Computed properties of Hf4Zn2Cd5 (P2/m)

Hf4Zn2Cd5 was built from Zr4Zn2In5 (P2/m; itself a constructed crystal) by replacing Zr by Hf, then replacing In by Cd.

The DFT code relaxed the cell in r2SCAN, with the DFT code's soft PAW datasets, plane waves to 500 eV, Gaussian smearing of 0.1 eV. A copy was also relaxed with the hybrid HSE06, PBEsol and the machine-learned potential SevenNet-l3i5.

Computing times, on virtual CPUs of a shared AMD EPYC server
Method | k-points | One run
r2SCAN | 4×10×3 | 90 s on 1 CPU
PBEsol | 4×10×3 | 50 s on 1 CPU
r2SCAN+SOC | 4×10×3 | 1.8 min on 4 CPUs
HSE06 | 4×10×3 | 58 s on 8 CPUs
HISS | 4×10×3 | 59 s on 8 CPUs
SevenNet-l3i5 | n/a | under 1 s on 1 CPU
One run is the wall time to compute the 11-atom cell from scratch, at fixed geometry with those k-points, plus any analysis of its bands, orbitals and charges, which differs between methods.

HSE06 tends to make a metal's bands too wide and its moments too large, so a GGA is often nearer to measurement. The density of states is a broadened average over interpolated bands, and can be 20% or more from the value at the Fermi level itself.

{"space_group": "P2/m (No. 10)", "abc_angstrom": [7.45, 3.063, 9.581], "angles": [90, 93.58, 90], "sites": [["Zn", "2n", 0.4461, 0.5, 0.3697], ["Hf", "2m", 0.2305, 0, 0.5499], ["Hf", "2m", 0.3511, 0, 0.1207], ["Cd", "1b", 0, 0.5, 0], ["Cd", "2n", 0.0695, 0.5, 0.2987], ["Cd", "2n", 0.696, 0.5, 0.1671]]}

Property | r2SCAN | HSE06 | PBEsol | SevenNet-l3i5
Formation energy (eV/atom) | −0.041 | −0.012 | −0.055 | −0.073
Volume per atom (Å³) | 19.83 | 20.27 | 19.28 | 20.34
Bulk modulus (GPa) | n/a | n/a | n/a | 86
Density of states within 0.4 eV of E_F (states/eV per atom) | 0.70 | 0.60 | 0.73 | n/a
Highest phonon at Γ (cm⁻¹) | n/a | n/a | 206 | 192

It has no band gap in r2SCAN, and the states at the Fermi level are mainly Hf d. It has none in HSE06 or HISS either.

At 0 K, PBEsol finds no imaginary vibration at the zone centre.